Relaxed structures: Pm-3m YAg(110) on Fm-3m TiN(100)

3 cells of YAg(110) on 6 of TiN(100), with [1-11] along [011]; the film is strained by +1.5% and −4.3% in the plane and +1.2% along its normal. The learned potential PET-MAD placed the film on the substrate, for up to three pairs of terminations. DFT then relaxed up to 6 Å on each side of the interface, with the rest of the substrate held and the rest of the film rigid, and the same atoms of each slab alone.

The interface (15 Ag, 36 N, 36 Ti and 15 Y atoms), relaxed in r2SCAN+rVV10:
102
Lattice="5.9858 0 0 0 8.9787 0 0 0 38.4" pbc="T T F"
N 0.001 0 7.461
N 2.994 0 7.461
N 0.001 2.993 7.461
N 2.994 2.993 7.461
N 0.001 5.985 7.461
N 2.994 5.985 7.461
Ti 1.496 1.494 7.644
Ti 4.489 1.494 7.644
Ti 1.496 4.487 7.644
Ti 4.489 4.487 7.644
Ti 1.496 7.48 7.644
Ti 4.489 7.48 7.644
N 1.496 1.495 9.624
N 4.489 1.495 9.624
Ti 2.991 2.991 9.645
Ti 5.984 2.991 9.645
N 1.496 4.488 9.624
N 4.489 4.488 9.624
Ti 2.991 5.984 9.645
Ti 5.984 5.984 9.645
N 1.496 7.481 9.624
N 4.489 7.481 9.624
Ti 2.991 8.977 9.645
Ti 5.984 8.977 9.645
Ti 1.494 1.496 11.725
Ti 4.487 1.496 11.725
Ti 1.494 4.489 11.725
Ti 4.487 4.489 11.725
Ti 1.494 7.482 11.725
Ti 4.487 7.482 11.725
N -0.001 2.992 11.754
N 2.992 2.992 11.754
N -0.001 5.984 11.754
N 2.992 5.984 11.754
N -0.001 8.977 11.754
N 2.992 8.977 11.754
N 1.495 1.498 13.832
N 4.487 1.496 13.841
N 1.494 4.486 13.832
N 4.489 4.489 13.84
N 1.495 7.482 13.835
N 4.488 7.482 13.823
Ti 0.001 0.004 13.87
Ti 2.994 2.992 13.871
Ti 5.982 2.992 13.871
Ti 0.002 5.989 13.867
Ti 2.989 5.98 13.87
Ti 2.987 8.974 13.868
Ti 1.496 1.488 15.94
Ti 1.493 4.496 15.939
Ti 4.488 7.481 15.922
N 5.979 0.001 15.979
Ti 4.476 1.502 15.977
N 2.994 2.995 15.969
N 5.981 2.989 15.971
Ti 4.498 4.482 15.977
N 0.001 5.985 15.961
N 2.996 5.983 15.978
Ti 1.494 7.482 15.963
N 2.988 8.978 15.96
Ti 5.955 0.015 17.999
Ti 0.042 2.953 17.991
Ti 2.948 3.033 17.987
Ti 0.002 6.021 17.959
Ti 3.018 5.971 17.997
N 4.487 7.482 18.002
Ti 2.987 8.939 17.957
N 1.498 1.507 18.078
N 1.493 4.478 18.073
N 4.445 1.477 18.174
N 4.529 4.508 18.175
N 1.494 7.481 18.195
Ag 4.484 7.486 20.434
Y 3.879 1.457 20.544
Y 5.056 4.53 20.55
Ag 0.853 1.609 20.623
Ag 2.093 4.369 20.602
Y 1.49 7.481 20.571
Ag 2.514 0.137 23.084
Y 1.483 3 23.134
Ag 0.443 5.86 23.082
Y 3.422 6.038 23.11
Y 5.524 8.933 23.107
Ag 4.477 2.993 23.242
Ag 0.483 1.501 25.699
Y 3.476 1.501 25.699
Ag 2.478 4.494 25.699
Y 5.471 4.494 25.699
Y 1.481 7.486 25.699
Ag 4.474 7.486 25.699
Y 5.467 0.003 28.253
Y 1.476 2.996 28.253
Y 3.471 5.989 28.253
Ag 2.474 0.007 28.39
Ag 4.469 3 28.39
Ag 0.479 5.993 28.39
Ag 0.479 1.502 30.621
Ag 2.474 4.495 30.621
Ag 4.469 7.488 30.621
Y 3.472 1.503 30.906
Y 5.468 4.495 30.906
Y 1.477 7.488 30.906

The strained slab of Pm-3m YAg(110) alone (15 Ag and 15 Y atoms), relaxed in r2SCAN+rVV10:
30
Lattice="5.9858 0 0 0 8.9787 0 0 0 24" pbc="T T F"
Y 3.474 1.494 6.745
Y 5.468 4.489 6.744
Y 1.478 7.481 6.746
Ag 0.48 1.496 7.077
Ag 2.475 4.486 7.076
Ag 4.471 7.48 7.077
Ag 2.479 0.004 9.295
Ag 4.469 2.99 9.29
Ag 0.477 5.983 9.293
Y 1.477 2.99 9.465
Y 3.471 5.983 9.464
Y 5.471 8.974 9.464
Ag 0.486 1.493 11.997
Y 3.479 1.493 11.997
Ag 2.481 4.486 11.997
Y 5.474 4.486 11.997
Y 1.483 7.479 11.997
Ag 4.476 7.479 11.997
Y 1.479 2.989 14.552
Y 3.474 5.982 14.552
Y 5.469 8.975 14.552
Ag 2.477 0 14.689
Ag 4.472 2.993 14.689
Ag 0.481 5.986 14.689
Ag 0.481 1.495 16.92
Ag 2.477 4.488 16.92
Ag 4.472 7.481 16.92
Y 3.475 1.495 17.205
Y 5.47 4.488 17.205
Y 1.48 7.481 17.205
